Relaxed structures from a DFT study of the etch step (*Ge)2(*GeH)GeH + HCl(g) → (*Ge)2(*GeH)GeCl + H2(g) (HCl replacing H) on Ge(100)-(2×1), with one H on each dimer atom

They can include metastable forms, forms that only their symmetry keeps from distorting, and reference structures, such as a clean host or a free molecule. Many lattices were held, and may come from another functional. Learned potentials proposed many of the starting structures, and made any amorphous part.

A slab (1 Cl, 56 Ge and 25 H atoms), relaxed in r2SCAN+rVV10 with the first 32 atoms held:
82
Lattice="11.3135 0 0 0 11.3135 0 0 0 30" pbc="T T F"
H 3.677 0.849 6.007
H 9.331 0.846 6
H 4.808 1.98 6.007
H 10.467 1.982 6
H 0.846 3.674 6
H 6.505 3.677 6.007
H 1.982 4.811 6
H 7.637 4.808 6.007
H 3.674 6.503 6
H 9.334 6.505 6.007
H 4.811 7.639 6
H 10.465 7.637 6.007
H 0.849 9.334 6.007
H 6.503 9.331 6
H 1.98 10.465 6.007
H 7.639 10.467 6
Ge 2.828 0 6.937
Ge 8.485 0 6.937
Ge 0 2.828 6.937
Ge 5.657 2.828 6.937
Ge 2.828 5.657 6.937
Ge 8.485 5.657 6.937
Ge 0 8.485 6.937
Ge 5.657 8.485 6.937
Ge 1.414 1.414 8.352
Ge 7.071 1.414 8.352
Ge 4.243 4.243 8.352
Ge 9.899 4.243 8.352
Ge 1.414 7.071 8.352
Ge 7.071 7.071 8.352
Ge 4.243 9.899 8.352
Ge 9.899 9.899 8.352
Ge 11.295 0.019 9.762
Ge 8.511 2.803 9.762
Ge 2.802 2.856 9.762
Ge 0.022 5.637 9.763
Ge 5.636 5.677 9.763
Ge 2.853 8.459 9.763
Ge 8.461 8.51 9.764
Ge 5.677 11.294 9.762
Ge 4.239 1.419 11.091
Ge 7.073 4.239 11.093
Ge 9.901 7.075 11.095
Ge 1.416 9.894 11.093
Ge 9.905 1.413 11.262
Ge 1.415 4.25 11.266
Ge 4.243 7.065 11.265
Ge 7.07 9.902 11.262
Ge 5.655 2.832 12.464
Ge 8.492 5.651 12.457
Ge 0.007 8.48 12.468
Ge 2.832 11.31 12.454
Ge 8.491 -0.001 12.724
Ge 0.007 2.828 12.724
Ge 2.826 5.661 12.742
Ge 5.656 8.483 12.722
Ge 1.502 1.331 14.015
Ge 6.994 1.493 14.015
Ge 4.312 4.152 14.034
Ge 9.828 4.324 14.022
Ge 7.162 6.995 14.01
Ge 1.337 7.157 14.046
Ge 9.981 9.817 14.019
Ge 4.161 9.976 14.016
Ge 5.138 0.517 15.276
Ge 3.365 2.274 15.293
Ge 7.968 3.35 15.28
Ge 6.205 5.12 15.254
Ge 10.781 6.186 15.295
Ge 9.016 7.955 15.282
Ge 2.297 9.033 15.293
Ge 0.526 10.793 15.28
H 5.521 0.134 16.724
H 2.984 2.621 16.747
H 8.33 2.985 16.739
H 5.85 5.504 16.718
H 8.622 8.336 16.729
H 2.683 8.689 16.747
H 0.145 11.181 16.727
H 11.125 5.805 16.753
H 4.105 5.584 17.163
Cl 2.845 5.658 17.439

A slab (1 Cl, 56 Ge and 25 H atoms), relaxed in r2SCAN+rVV10 with the first 32 atoms held:
82
Lattice="11.3135 0 0 0 11.3135 0 0 0 30" pbc="T T F"
H 3.677 0.849 6.007
H 9.331 0.846 6
H 4.808 1.98 6.007
H 10.467 1.982 6
H 0.846 3.674 6
H 6.505 3.677 6.007
H 1.982 4.811 6
H 7.637 4.808 6.007
H 3.674 6.503 6
H 9.334 6.505 6.007
H 4.811 7.639 6
H 10.465 7.637 6.007
H 0.849 9.334 6.007
H 6.503 9.331 6
H 1.98 10.465 6.007
H 7.639 10.467 6
Ge 2.828 0 6.937
Ge 8.485 0 6.937
Ge 0 2.828 6.937
Ge 5.657 2.828 6.937
Ge 2.828 5.657 6.937
Ge 8.485 5.657 6.937
Ge 0 8.485 6.937
Ge 5.657 8.485 6.937
Ge 1.414 1.414 8.352
Ge 7.071 1.414 8.352
Ge 4.243 4.243 8.352
Ge 9.899 4.243 8.352
Ge 1.414 7.071 8.352
Ge 7.071 7.071 8.352
Ge 4.243 9.899 8.352
Ge 9.899 9.899 8.352
Ge 11.294 0.02 9.763
Ge 8.514 2.8 9.765
Ge 2.805 2.853 9.762
Ge 0.021 5.634 9.76
Ge 5.637 5.677 9.763
Ge 2.854 8.46 9.765
Ge 8.462 8.507 9.763
Ge 5.681 11.291 9.761
Ge 4.244 1.414 11.09
Ge 7.077 4.241 11.091
Ge 9.901 7.071 11.093
Ge 1.418 9.898 11.095
Ge 9.905 1.41 11.269
Ge 1.41 4.242 11.26
Ge 4.248 7.069 11.265
Ge 7.074 9.903 11.261
Ge 2.833 0 12.462
Ge 5.663 2.825 12.459
Ge 8.49 5.654 12.464
Ge 0.002 8.484 12.462
Ge 0.007 2.826 12.733
Ge 2.82 5.66 12.721
Ge 5.658 8.494 12.725
Ge 8.489 11.308 12.732
Ge 1.502 1.329 14.027
Ge 6.992 1.489 14.025
Ge 4.298 4.147 14.009
Ge 9.829 4.325 14.03
Ge 7.17 7.016 14.017
Ge 1.334 7.154 14.025
Ge 9.984 9.812 14.028
Ge 4.164 9.981 14.026
Ge 6.199 5.112 15.214
Ge 5.133 0.525 15.294
Ge 3.361 2.29 15.298
Ge 7.974 3.34 15.289
Ge 10.793 6.184 15.298
Ge 9.027 7.954 15.306
Ge 2.304 9.011 15.29
Ge 0.534 10.78 15.288
H 5.517 0.148 16.743
H 2.978 2.686 16.741
H 11.187 5.8 16.741
H 8.63 8.343 16.746
H 2.685 8.629 16.737
H 0.151 11.163 16.736
H 8.311 2.992 16.755
Cl 5.612 5.664 17.257
H 8.393 5.887 18.441
H 9.116 5.857 18.622

A slab (1 Cl, 56 Ge and 25 H atoms), relaxed in r2SCAN+rVV10 with the first 32 atoms held:
82
Lattice="11.3135 0 0 0 11.3135 0 0 0 30" pbc="T T F"
H 3.677 0.849 6.007
H 9.331 0.846 6
H 4.808 1.98 6.007
H 10.467 1.982 6
H 0.846 3.674 6
H 6.505 3.677 6.007
H 1.982 4.811 6
H 7.637 4.808 6.007
H 3.674 6.503 6
H 9.334 6.505 6.007
H 4.811 7.639 6
H 10.465 7.637 6.007
H 0.849 9.334 6.007
H 6.503 9.331 6
H 1.98 10.465 6.007
H 7.639 10.467 6
Ge 2.828 0 6.937
Ge 8.485 0 6.937
Ge 0 2.828 6.937
Ge 5.657 2.828 6.937
Ge 2.828 5.657 6.937
Ge 8.485 5.657 6.937
Ge 0 8.485 6.937
Ge 5.657 8.485 6.937
Ge 1.414 1.414 8.352
Ge 7.071 1.414 8.352
Ge 4.243 4.243 8.352
Ge 9.899 4.243 8.352
Ge 1.414 7.071 8.352
Ge 7.071 7.071 8.352
Ge 4.243 9.899 8.352
Ge 9.899 9.899 8.352
Ge 11.294 0.02 9.762
Ge 8.51 2.804 9.763
Ge 2.805 2.852 9.762
Ge 0.021 5.636 9.761
Ge 5.635 5.68 9.762
Ge 2.853 8.462 9.763
Ge 8.458 8.511 9.762
Ge 5.677 11.292 9.762
Ge 4.239 1.412 11.093
Ge 7.072 4.244 11.09
Ge 9.896 7.073 11.088
Ge 1.418 9.899 11.094
Ge 9.9 1.409 11.261
Ge 1.414 4.246 11.26
Ge 4.249 7.075 11.265
Ge 7.064 9.898 11.265
Ge 5.655 2.83 12.454
Ge 8.484 5.661 12.459
Ge 11.311 8.487 12.454
Ge 2.833 11.309 12.467
Ge 0 2.828 12.718
Ge 2.827 5.665 12.72
Ge 5.652 8.491 12.742
Ge 8.481 11.31 12.724
Ge 1.494 1.337 14.015
Ge 6.984 1.493 14.014
Ge 4.313 4.16 14.012
Ge 9.822 4.324 14.011
Ge 7.162 7 14.029
Ge 1.333 7.157 14.014
Ge 9.977 9.817 14.017
Ge 4.156 9.98 14.047
Ge 5.123 0.541 15.29
Ge 3.353 2.303 15.282
Ge 7.964 3.35 15.271
Ge 6.195 5.111 15.255
Ge 10.794 6.179 15.276
Ge 9.036 7.949 15.29
Ge 2.278 9.02 15.29
Ge 0.52 10.793 15.277
H 5.509 0.201 16.747
H 2.971 2.693 16.73
H 8.331 2.984 16.728
H 5.813 5.462 16.719
H 11.179 5.793 16.724
H 8.685 8.327 16.745
H 2.618 8.632 16.744
H 0.134 11.176 16.725
H 5.737 7.291 17.039
Cl 5.672 8.554 17.293

A slab (1 Cl, 56 Ge and 25 H atoms), relaxed in r2SCAN+rVV10 with the first 32 atoms held:
82
Lattice="11.3135 0 0 0 11.3135 0 0 0 30" pbc="T T F"
H 3.677 0.849 6.007
H 9.331 0.846 6
H 4.808 1.98 6.007
H 10.467 1.982 6
H 0.846 3.674 6
H 6.505 3.677 6.007
H 1.982 4.811 6
H 7.637 4.808 6.007
H 3.674 6.503 6
H 9.334 6.505 6.007
H 4.811 7.639 6
H 10.465 7.637 6.007
H 0.849 9.334 6.007
H 6.503 9.331 6
H 1.98 10.465 6.007
H 7.639 10.467 6
Ge 2.828 0 6.937
Ge 8.485 0 6.937
Ge 0 2.828 6.937
Ge 5.657 2.828 6.937
Ge 2.828 5.657 6.937
Ge 8.485 5.657 6.937
Ge 0 8.485 6.937
Ge 5.657 8.485 6.937
Ge 1.414 1.414 8.352
Ge 7.071 1.414 8.352
Ge 4.243 4.243 8.352
Ge 9.899 4.243 8.352
Ge 1.414 7.071 8.352
Ge 7.071 7.071 8.352
Ge 4.243 9.899 8.352
Ge 9.899 9.899 8.352
Ge 11.293 0.021 9.762
Ge 8.509 2.805 9.763
Ge 2.802 2.854 9.762
Ge 0.021 5.634 9.763
Ge 5.638 5.677 9.764
Ge 2.855 8.459 9.763
Ge 8.459 8.508 9.763
Ge 5.677 11.292 9.761
Ge 4.239 1.414 11.089
Ge 7.075 4.243 11.097
Ge 9.896 7.069 11.093
Ge 1.417 9.895 11.091
Ge 9.9 1.412 11.263
Ge 1.411 4.242 11.266
Ge 4.246 7.066 11.265
Ge 7.067 9.899 11.263
Ge 5.655 2.826 12.457
Ge 8.489 5.654 12.47
Ge 0.002 8.481 12.457
Ge 2.829 11.311 12.459
Ge 11.31 2.828 12.732
Ge 2.827 5.657 12.729
Ge 5.657 8.482 12.73
Ge 8.486 11.309 12.723
Ge 1.494 1.328 14.019
Ge 6.988 1.492 14.016
Ge 4.313 4.149 14.021
Ge 9.819 4.322 14.037
Ge 7.159 6.993 14.031
Ge 1.329 7.149 14.023
Ge 9.98 9.81 14.017
Ge 4.158 9.977 14.023
Ge 5.129 0.525 15.284
Ge 3.356 2.287 15.288
Ge 7.957 3.343 15.29
Ge 6.187 5.112 15.266
Ge 10.789 6.185 15.302
Ge 9.022 7.957 15.299
Ge 2.295 9.012 15.285
Ge 0.525 10.78 15.281
H 5.514 0.146 16.733
H 2.976 2.675 16.736
H 8.318 2.956 16.74
H 5.788 5.489 16.719
H 11.191 5.808 16.744
H 8.637 8.366 16.737
H 2.68 8.63 16.733
H 0.143 11.164 16.729
H 7.256 5.596 17.929
Cl 8.344 5.687 18.611

A slab (1 Cl, 56 Ge and 23 H atoms), relaxed in r2SCAN+rVV10 with the first 32 atoms held:
80
Lattice="11.3135 0 0 0 11.3135 0 0 0 30" pbc="T T F"
H 3.677 0.849 6.007
H 9.331 0.846 6
H 4.808 1.98 6.007
H 10.467 1.982 6
H 0.846 3.674 6
H 6.505 3.677 6.007
H 1.982 4.811 6
H 7.637 4.808 6.007
H 3.674 6.503 6
H 9.334 6.505 6.007
H 4.811 7.639 6
H 10.465 7.637 6.007
H 0.849 9.334 6.007
H 6.503 9.331 6
H 1.98 10.465 6.007
H 7.639 10.467 6
Ge 2.828 0 6.937
Ge 8.485 0 6.937
Ge 0 2.828 6.937
Ge 5.657 2.828 6.937
Ge 2.828 5.657 6.937
Ge 8.485 5.657 6.937
Ge 0 8.485 6.937
Ge 5.657 8.485 6.937
Ge 1.414 1.414 8.352
Ge 7.071 1.414 8.352
Ge 4.243 4.243 8.352
Ge 9.899 4.243 8.352
Ge 1.414 7.071 8.352
Ge 7.071 7.071 8.352
Ge 4.243 9.899 8.352
Ge 9.899 9.899 8.352
Ge 11.292 0.021 9.763
Ge 8.511 2.803 9.763
Ge 2.802 2.856 9.763
Ge 0.019 5.636 9.76
Ge 5.636 5.678 9.763
Ge 2.851 8.462 9.764
Ge 8.459 8.511 9.762
Ge 5.677 11.295 9.761
Ge 4.24 1.417 11.093
Ge 7.074 4.241 11.092
Ge 9.898 7.075 11.09
Ge 1.414 9.899 11.096
Ge 9.902 1.412 11.267
Ge 1.407 4.244 11.26
Ge 4.245 7.07 11.262
Ge 7.069 9.904 11.26
Ge 2.83 0.001 12.464
Ge 5.661 2.827 12.461
Ge 8.491 5.654 12.46
Ge 0 8.484 12.464
Ge 0.004 2.826 12.731
Ge 2.82 5.661 12.72
Ge 5.653 8.495 12.722
Ge 8.488 11.307 12.73
Ge 1.498 1.33 14.026
Ge 6.992 1.488 14.024
Ge 4.295 4.147 14.011
Ge 9.825 4.323 14.026
Ge 7.169 7.018 14.009
Ge 1.333 7.154 14.026
Ge 9.983 9.813 14.028
Ge 4.16 9.981 14.028
Ge 6.196 5.12 15.212
Ge 5.131 0.527 15.294
Ge 3.357 2.29 15.3
Ge 7.968 3.345 15.285
Ge 10.789 6.182 15.295
Ge 9.024 7.953 15.302
Ge 2.302 9.011 15.293
Ge 0.533 10.78 15.289
H 5.513 0.145 16.741
H 2.976 2.686 16.743
H 11.17 5.796 16.742
H 8.625 8.335 16.744
H 2.684 8.627 16.74
H 0.149 11.164 16.736
H 8.309 3.005 16.752
Cl 5.649 5.682 17.26
